Relaxed crystal structures

Cs2Sn(IO3)6 (R-3), relaxed in r2SCAN:
{"group": "R-3", "cell": {"a": 11.767, "c": 11.802}, "sites": [["Cs", "6c", 0, 0, 0.3386], ["Sn", "3a", 0, 0, 0], ["I", "18f", 0.0227, 0.4063, 0.7765], ["O", "18f", 0.0348, 0.5736, 0.3599], ["O", "18f", 0.0552, 0.1543, 0.1095], ["O", "18f", 0.0594, 0.5378, 0.1299]]}

RbIO3 (R3m), relaxed in r2SCAN:
{"group": "R3m", "cell": {"a": 6.403, "c": 7.912}, "sites": [["Rb", "3a", 0, 0, 0], ["I", "3a", 0, 0, 0.4877], ["O", "9b", 0.1445, -0.1445, 0.3793]]}

YThO3I (P4/nmm), relaxed in r2SCAN:
{"group": "P4/nmm", "origin": 2, "cell": {"a": 3.947, "c": 15.149}, "sites": [["Th", "2c", 0.25, 0.25, 0.0928], ["Y", "2c", 0.25, 0.25, 0.7424], ["I", "2c", 0.25, 0.25, 0.3829], ["O", "2a", 0.75, 0.25, 0], ["O", "4f", 0.75, 0.25, 0.1848]]}

YThO3I (P-3m1), relaxed in r2SCAN:
{"group": "P-3m1", "cell": {"a": 3.947, "c": 17.407}, "sites": [["Th", "2d", "1/3", "2/3", 0.0932], ["Y", "2c", 0, 0, 0.2662], ["I", "2d", "2/3", "1/3", 0.3905], ["O", "2d", "2/3", "1/3", 0.0465], ["O", "2c", 0, 0, 0.1387], ["O", "2d", "1/3", "2/3", 0.2339]]}

LiBa2IO6 (Fm-3m), relaxed in r2SCAN:
{"group": "Fm-3m", "cell": {"a": 8.198}, "sites": [["Ba", "8c", 0.25, 0.25, 0.25], ["Li", "4b", 0.5, 0.5, 0.5], ["I", "4a", 0, 0, 0], ["O", "24e", 0.2304, 0, 0]]}

MgAlIO6 (P42nm), relaxed in r2SCAN:
{"group": "P4_2nm", "cell": {"a": 4.534, "c": 8.85}, "sites": [["I", "2a", 0, 0, 0], ["Mg", "2a", 0, 0, 0.3351], ["Al", "2a", 0, 0, 0.6636], ["O", "4c", 0.2939, 0.2939, 0.0079], ["O", "4c", 0.3148, 0.3148, 0.335], ["O", "4c", 0.3003, 0.3003, 0.6544]]}

ZnAlIO6 (P-31c), relaxed in r2SCAN:
{"group": "P-31c", "cell": {"a": 4.932, "c": 9.003}, "sites": [["Zn", "2b", 0, 0, 0], ["Al", "2c", "1/3", "2/3", 0.25], ["I", "2d", "2/3", "1/3", 0.25], ["O", "12i", 0.003, 0.3601, 0.6358]]}

CsIO3 (R3m), relaxed in r2SCAN:
{"group": "R3m", "cell": {"a": 6.632, "c": 8.118}, "sites": [["Cs", "3a", 0, 0, 0], ["I", "3a", 0, 0, 0.4824], ["O", "9b", 0.1398, -0.1398, 0.3787]]}
